Relaxed surfaces of Sc2TiWN5H (P1)

Miller indices refer to the conventional cell with roughly a = 6.9 Å, b = 7.0 Å, c = 4.3 Å, alpha = 90.0°, beta = 90.0°, gamma = 90.0°. A slab's termination, or an adsorbate's site, needn't be the most stable one. Unless it was free, the lattice is the bulk crystal's, which may come from another functional.

A (001) slab (5 H, 25 N, 10 Sc, 5 Ti and 5 W atoms), relaxed in r2SCAN with the first 20 atoms held:
50
Lattice="6.8565 0 0 0.0649 7.0068 0 0 0 24.6136" pbc="T T F"
N 3.51 3.517 10.605
N 2.099 0.775 10.757
Sc 4.169 1.403 10.77
N 6.206 2.3 10.766
Ti 1.341 2.678 10.774
W 5.583 4.331 10.762
N 0.725 4.726 10.766
Sc 2.725 5.572 10.773
N 4.809 6.206 10.763
H 6.897 7.001 11.71
N 0.043 0.013 12.734
W 2.117 0.828 12.892
N 4.115 1.223 12.896
Sc 6.115 2.069 12.903
N 1.342 2.703 12.893
N 5.554 4.279 12.887
Sc 0.767 4.907 12.9
N 2.804 5.803 12.896
Ti 4.795 6.182 12.904
H 3.431 3.498 13.839
H 0.058 0.019 7.183
N 0.056 0.02 8.214
N 4.033 1.192 8.579
Sc 6.087 2.147 8.63
N 1.302 2.619 8.641
Sc 0.819 4.849 8.627
N 2.802 5.874 8.597
N 5.616 4.338 8.674
W 2.169 0.819 8.843
Ti 4.755 6.169 8.789
H 3.448 3.492 9.577
N 3.471 3.513 14.86
W 5.61 4.307 14.922
N 2.06 0.775 15.022
Sc 4.167 1.471 14.979
Ti 1.322 2.734 14.964
Sc 2.713 5.511 15.018
N 6.174 2.28 15.09
N 0.728 4.762 15.106
N 4.802 6.211 15.071
H 6.817 6.985 16.213
W 2.202 0.863 16.919
Ti 4.778 6.137 16.992
N 5.565 4.342 17.084
N 4.025 1.24 17.174
Sc 6.058 2.142 17.187
N 1.288 2.61 17.157
Sc 0.788 4.868 17.213
N 2.739 5.926 17.19
N 6.828 6.997 17.248

A (010) slab (3 H, 15 N, 6 Sc, 3 Ti and 3 W atoms), relaxed in r2SCAN with the first 10 atoms held:
30
Lattice="4.2595 0 0 0.0195 6.8565 0 0 0 24.6149" pbc="T T F"
Ti 0.026 5.516 10.978
N 2.144 5.508 10.953
N 0.003 0.651 11.356
Sc 2.141 0.735 11.587
Sc 0.013 2.687 12.253
N 2.139 2.736 12.434
W 2.141 4.734 12.828
N 4.266 4.757 12.88
N 1.989 6.808 13.643
H 0.945 0.021 13.661
N 0.007 2.067 7.417
Ti 2.127 2.243 7.612
N 2.134 4.069 7.87
Sc 4.269 4.11 8.148
N 4.276 6.117 8.833
Sc 2.143 6.015 8.921
N 2.127 1.292 9.346
W 4.261 1.251 9.287
N 4.118 3.362 10.136
H 3.093 3.411 10.181
N 0.009 2.143 14.423
Ti 2.14 2.132 14.449
N 2.132 4.127 14.886
Sc 4.266 4.197 15.221
Sc 2.16 6.173 15.687
N 4.263 6.226 16.049
W 0.055 1.366 16.199
N 2.084 1.283 16.263
N 4.168 2.963 17.148
H 3.671 3.36 17.936
